Relaxed structures from a DFT study of GeH4 adsorbed on fluorinated monoclinic HfO2(001), with 7.6 bridging F per nm²

They can include metastable forms and reference structures, such as a clean host or a free molecule. Learned potentials proposed many of the starting structures, and made any amorphous part.

A slab (F16GeH4Hf32O56), relaxed in r2SCAN+rVV10 with the first 28 atoms held:
109
Lattice="10.179 0 0 0 10.3684 0 0 0 27" pbc="T T F"
F 4.031 1.17 5
F 9.121 1.17 5
F 4.032 6.354 5
F 9.121 6.354 5
O 4.256 3.743 5.235
O 9.346 3.743 5.235
O 4.256 8.927 5.235
O 9.346 8.927 5.235
F 1.398 0.967 5.609
F 6.487 0.967 5.609
F 1.398 6.151 5.609
F 6.488 6.151 5.609
Hf 3.034 4.912 6.149
Hf 8.123 4.912 6.149
Hf 3.034 10.096 6.149
Hf 8.123 10.096 6.149
Hf 0.001 2.387 6.374
Hf 5.09 2.387 6.374
Hf 0.001 7.572 6.374
Hf 5.09 7.572 6.374
O 1.676 3.53 6.748
O 6.765 3.53 6.748
O 1.676 8.714 6.748
O 6.765 8.714 6.748
O 3.606 1.24 7.465
O 8.695 1.24 7.466
O 3.606 6.424 7.466
O 8.695 6.424 7.465
O 4.036 3.889 7.773
O 9.128 3.889 7.77
O 4.037 9.073 7.769
O 9.127 9.073 7.769
O 0.852 1.597 8.262
O 5.942 1.598 8.263
O 0.853 6.781 8.264
O 5.94 6.784 8.266
Hf 2.458 2.776 8.667
Hf 7.55 2.774 8.664
Hf 2.461 7.958 8.666
Hf 7.55 7.957 8.664
Hf 4.707 0.226 9.112
Hf 9.795 0.227 9.112
Hf 4.707 5.41 9.115
Hf 9.801 5.409 9.116
O 6.363 4.223 9.444
O 1.269 9.401 9.45
O 6.359 9.401 9.448
O 1.272 4.218 9.459
O 3.139 1.326 10.054
O 8.229 1.325 10.054
O 3.138 6.509 10.059
O 8.23 6.509 10.057
O 8.71 3.845 10.344
O 3.616 9.028 10.344
O 8.704 9.03 10.344
O 3.618 3.849 10.352
O 0.398 0.955 10.95
O 5.481 0.946 10.952
O 0.396 6.135 10.959
O 5.482 6.13 10.959
Hf 7.142 4.942 11.285
Hf 2.059 4.95 11.302
Hf 2.052 10.13 11.284
Hf 7.138 10.126 11.285
Hf 4.295 2.402 11.736
Hf 9.391 2.403 11.734
Hf 4.29 7.581 11.74
Hf 9.379 7.583 11.735
O 5.931 3.54 12.102
O 0.832 3.562 12.132
O 5.914 8.739 12.122
O 0.814 8.753 12.123
O 2.707 1.291 12.638
O 7.811 1.28 12.636
O 7.791 6.467 12.644
O 2.709 6.477 12.652
O 3.17 3.948 12.949
O 8.257 3.936 12.924
O 3.155 9.125 12.921
O 8.247 9.117 12.928
O 5.071 1.648 13.647
O 10.158 1.662 13.665
O 5.052 6.857 13.674
O 10.137 6.854 13.661
Hf 1.67 2.783 14.023
Hf 6.766 2.759 14.001
Hf 1.654 7.965 14.011
Hf 6.752 7.959 14.017
Hf 3.712 0.272 14.251
Hf 8.809 0.263 14.259
Hf 3.712 5.467 14.317
Hf 8.796 5.451 14.263
F 5.378 4.173 14.7
F 5.389 9.438 14.739
F 0.279 4.229 14.766
F 0.289 9.414 14.776
O 2.492 1.431 15.184
O 7.582 1.42 15.183
O 2.418 6.609 15.188
O 7.563 6.607 15.191
F 2.723 3.989 15.42
F 7.817 3.987 15.391
F 2.755 9.168 15.392
F 7.828 9.168 15.397
H 4.728 5.674 16.354
H 5.128 8.064 16.819
Ge 4.81 6.733 17.469
H 3.472 6.754 18.176
H 5.941 6.268 18.366

A slab (F16GeH4Hf32O56), relaxed in r2SCAN+rVV10 with the first 28 atoms held:
109
Lattice="10.179 0 0 0 10.3684 0 0 0 27" pbc="T T F"
F 4.031 1.17 5
F 9.121 1.17 5
F 4.032 6.354 5
F 9.121 6.354 5
O 4.256 3.743 5.235
O 9.346 3.743 5.235
O 4.256 8.927 5.235
O 9.346 8.927 5.235
F 1.398 0.967 5.609
F 6.487 0.967 5.609
F 1.398 6.151 5.609
F 6.488 6.151 5.609
Hf 3.034 4.912 6.149
Hf 8.123 4.912 6.149
Hf 3.034 10.096 6.149
Hf 8.123 10.096 6.149
Hf 0.001 2.387 6.374
Hf 5.09 2.387 6.374
Hf 0.001 7.572 6.374
Hf 5.09 7.572 6.374
O 1.676 3.53 6.748
O 6.765 3.53 6.748
O 1.676 8.714 6.748
O 6.765 8.714 6.748
O 3.606 1.24 7.465
O 8.695 1.24 7.466
O 3.606 6.424 7.466
O 8.695 6.424 7.465
O 4.039 3.889 7.77
O 9.125 3.889 7.773
O 4.037 9.073 7.77
O 9.126 9.073 7.769
O 0.853 1.598 8.263
O 5.942 1.598 8.263
O 0.851 6.784 8.266
O 5.943 6.781 8.264
Hf 2.461 2.774 8.664
Hf 7.547 2.776 8.667
Hf 2.461 7.957 8.664
Hf 7.55 7.958 8.666
Hf 4.706 0.227 9.112
Hf 9.796 0.226 9.112
Hf 4.712 5.409 9.116
Hf 9.796 5.411 9.115
O 1.274 4.223 9.444
O 1.269 9.401 9.449
O 6.362 4.217 9.459
O 6.358 9.401 9.45
O 3.139 1.325 10.054
O 8.228 1.326 10.055
O 3.141 6.509 10.057
O 8.228 6.509 10.059
O 3.621 3.845 10.344
O 3.615 9.03 10.344
O 8.706 9.028 10.345
O 8.707 3.849 10.353
O 0.392 0.947 10.952
O 5.487 0.955 10.95
O 0.392 6.13 10.959
O 5.486 6.135 10.959
Hf 2.053 4.942 11.285
Hf 7.149 4.95 11.302
Hf 2.049 10.127 11.285
Hf 7.141 10.13 11.285
Hf 4.302 2.403 11.734
Hf 9.384 2.402 11.736
Hf 4.289 7.583 11.735
Hf 9.38 7.581 11.74
O 0.842 3.54 12.102
O 5.921 3.563 12.132
O 0.824 8.74 12.124
O 5.904 8.753 12.123
O 2.721 1.28 12.636
O 7.797 1.291 12.639
O 2.701 6.468 12.644
O 7.799 6.477 12.653
O 3.167 3.936 12.925
O 8.26 3.948 12.95
O 3.158 9.117 12.928
O 8.244 9.125 12.922
O 10.162 1.647 13.647
O 5.069 1.662 13.665
O 5.048 6.854 13.662
O 10.142 6.856 13.673
Hf 1.677 2.76 14.001
Hf 6.759 2.784 14.024
Hf 1.663 7.959 14.018
Hf 6.743 7.966 14.011
Hf 3.72 0.264 14.259
Hf 8.802 0.272 14.252
Hf 3.707 5.452 14.263
Hf 8.802 5.467 14.316
F 0.287 4.171 14.7
F 0.297 9.435 14.743
F 5.367 4.229 14.767
F 5.378 9.415 14.777
O 2.494 1.421 15.183
O 7.583 1.433 15.185
O 2.475 6.609 15.191
O 7.51 6.612 15.188
F 2.726 3.988 15.391
F 7.812 3.991 15.421
F 2.739 9.17 15.397
F 7.842 9.17 15.392
H 9.833 5.68 16.345
H 0.002 8.071 16.843
Ge 9.878 6.727 17.473
H 8.532 6.714 18.165
H 0.828 6.271 18.378

A slab (F16GeH4Hf32O56), relaxed in r2SCAN+rVV10 with the first 28 atoms held:
109
Lattice="10.179 0 0 0 10.3684 0 0 0 27" pbc="T T F"
F 4.031 1.17 5
F 9.121 1.17 5
F 4.032 6.354 5
F 9.121 6.354 5
O 4.256 3.743 5.235
O 9.346 3.743 5.235
O 4.256 8.927 5.235
O 9.346 8.927 5.235
F 1.398 0.967 5.609
F 6.487 0.967 5.609
F 1.398 6.151 5.609
F 6.488 6.151 5.609
Hf 3.034 4.912 6.149
Hf 8.123 4.912 6.149
Hf 3.034 10.096 6.149
Hf 8.123 10.096 6.149
Hf 0.001 2.387 6.374
Hf 5.09 2.387 6.374
Hf 0.001 7.572 6.374
Hf 5.09 7.572 6.374
O 1.676 3.53 6.748
O 6.765 3.53 6.748
O 1.676 8.714 6.748
O 6.765 8.714 6.748
O 3.606 1.24 7.465
O 8.695 1.24 7.466
O 3.606 6.424 7.466
O 8.695 6.424 7.465
O 4.036 3.889 7.773
O 9.128 3.889 7.77
O 4.037 9.073 7.77
O 9.127 9.073 7.769
O 0.852 1.598 8.263
O 5.942 1.598 8.264
O 0.853 6.781 8.264
O 5.94 6.784 8.266
Hf 2.458 2.776 8.667
Hf 7.55 2.774 8.664
Hf 2.461 7.958 8.666
Hf 7.55 7.957 8.664
Hf 4.707 0.226 9.112
Hf 9.795 0.227 9.112
Hf 4.707 5.41 9.115
Hf 9.801 5.409 9.116
O 6.363 4.223 9.444
O 6.359 9.401 9.449
O 1.272 4.217 9.459
O 1.269 9.401 9.45
O 3.139 1.326 10.055
O 8.229 1.325 10.054
O 3.138 6.509 10.06
O 8.23 6.509 10.057
O 8.71 3.845 10.344
O 3.616 9.028 10.344
O 8.704 9.03 10.344
O 3.618 3.849 10.353
O 5.481 0.946 10.952
O 0.398 0.955 10.95
O 0.396 6.134 10.96
O 5.481 6.129 10.96
Hf 7.142 4.942 11.285
Hf 2.059 4.95 11.303
Hf 2.052 10.13 11.284
Hf 7.138 10.126 11.286
Hf 4.295 2.402 11.736
Hf 9.391 2.403 11.735
Hf 4.29 7.581 11.74
Hf 9.379 7.583 11.735
O 5.931 3.539 12.102
O 0.832 3.562 12.132
O 5.914 8.739 12.123
O 0.814 8.753 12.123
O 2.707 1.291 12.639
O 7.811 1.28 12.636
O 7.791 6.467 12.644
O 2.709 6.477 12.653
O 3.17 3.948 12.949
O 8.257 3.936 12.924
O 3.155 9.125 12.921
O 8.247 9.117 12.928
O 5.071 1.647 13.647
O 10.158 1.662 13.666
O 5.052 6.857 13.674
O 10.137 6.854 13.661
Hf 1.67 2.783 14.023
Hf 6.766 2.759 14.001
Hf 1.654 7.966 14.01
Hf 6.752 7.959 14.018
Hf 3.712 0.272 14.252
Hf 8.809 0.264 14.259
Hf 3.712 5.466 14.317
Hf 8.796 5.451 14.263
F 5.377 4.173 14.7
F 5.388 9.437 14.742
F 0.278 4.229 14.766
F 0.289 9.415 14.776
O 2.492 1.431 15.185
O 7.582 1.42 15.183
O 2.419 6.61 15.188
O 7.564 6.608 15.191
F 2.723 3.99 15.421
F 7.817 3.987 15.391
F 2.754 9.168 15.392
F 7.829 9.169 15.397
H 4.732 5.676 16.35
H 5.105 8.066 16.832
Ge 4.787 6.73 17.471
H 3.441 6.736 18.162
H 5.91 6.269 18.381

A slab (F16GeH4Hf32O56), relaxed in r2SCAN+rVV10 with the first 28 atoms held:
109
Lattice="10.179 0 0 0 10.3684 0 0 0 27" pbc="T T F"
F 4.031 1.17 5
F 9.121 1.17 5
F 4.032 6.354 5
F 9.121 6.354 5
O 4.256 3.743 5.235
O 9.346 3.743 5.235
O 4.256 8.927 5.235
O 9.346 8.927 5.235
F 1.398 0.967 5.609
F 6.487 0.967 5.609
F 1.398 6.151 5.609
F 6.488 6.151 5.609
Hf 3.034 4.912 6.149
Hf 8.123 4.912 6.149
Hf 3.034 10.096 6.149
Hf 8.123 10.096 6.149
Hf 0.001 2.387 6.374
Hf 5.09 2.387 6.374
Hf 0.001 7.572 6.374
Hf 5.09 7.572 6.374
O 1.676 3.53 6.748
O 6.765 3.53 6.748
O 1.676 8.714 6.748
O 6.765 8.714 6.748
O 3.606 1.24 7.465
O 8.695 1.24 7.466
O 3.606 6.424 7.466
O 8.695 6.424 7.465
O 4.037 3.888 7.77
O 9.127 3.889 7.77
O 4.036 9.074 7.773
O 9.128 9.074 7.77
O 0.854 1.597 8.264
O 5.94 1.599 8.266
O 0.852 6.782 8.263
O 5.942 6.783 8.264
Hf 2.461 2.774 8.666
Hf 7.55 2.773 8.664
Hf 2.458 7.96 8.668
Hf 7.55 7.958 8.664
Hf 4.707 0.226 9.115
Hf 9.801 0.225 9.116
Hf 4.707 5.41 9.112
Hf 9.796 5.411 9.112
O 6.359 4.217 9.449
O 6.363 9.407 9.444
O 1.269 4.217 9.45
O 1.272 9.402 9.459
O 3.139 1.325 10.059
O 8.231 1.325 10.057
O 3.139 6.51 10.055
O 8.229 6.509 10.054
O 3.616 3.844 10.345
O 8.704 3.846 10.344
O 8.71 9.029 10.344
O 3.618 9.033 10.353
O 5.482 0.945 10.96
O 0.396 0.951 10.959
O 0.398 6.139 10.95
O 5.481 6.13 10.952
Hf 2.052 4.946 11.285
Hf 7.138 4.942 11.286
Hf 2.059 10.134 11.302
Hf 7.142 10.126 11.285
Hf 4.29 2.397 11.74
Hf 9.379 2.399 11.735
Hf 4.295 7.586 11.736
Hf 9.391 7.587 11.734
O 0.815 3.569 12.123
O 5.915 3.555 12.123
O 0.832 8.747 12.132
O 5.932 8.723 12.102
O 7.791 1.283 12.644
O 2.707 6.475 12.639
O 7.811 6.464 12.636
O 2.709 1.293 12.653
O 3.155 3.941 12.921
O 8.247 3.933 12.928
O 3.17 9.132 12.949
O 8.257 9.12 12.924
O 5.072 6.832 13.647
O 5.052 1.673 13.674
O 10.137 1.67 13.662
O 10.158 6.846 13.666
Hf 1.654 2.782 14.011
Hf 6.753 2.775 14.018
Hf 6.766 7.943 14.001
Hf 1.67 7.967 14.023
Hf 3.712 0.282 14.317
Hf 8.797 0.267 14.263
Hf 8.809 5.448 14.259
Hf 3.712 5.456 14.252
F 5.389 4.253 14.741
F 5.378 9.357 14.699
F 0.289 4.231 14.777
F 0.278 9.413 14.766
O 2.419 1.426 15.188
O 7.564 1.423 15.191
O 2.493 6.616 15.185
O 7.582 6.604 15.183
F 2.754 3.985 15.393
F 7.83 3.984 15.397
F 2.723 9.175 15.421
F 7.817 9.171 15.391
H 4.73 0.488 16.353
H 5.12 2.878 16.828
Ge 4.803 1.543 17.47
H 3.462 1.558 18.173
H 5.932 1.079 18.371
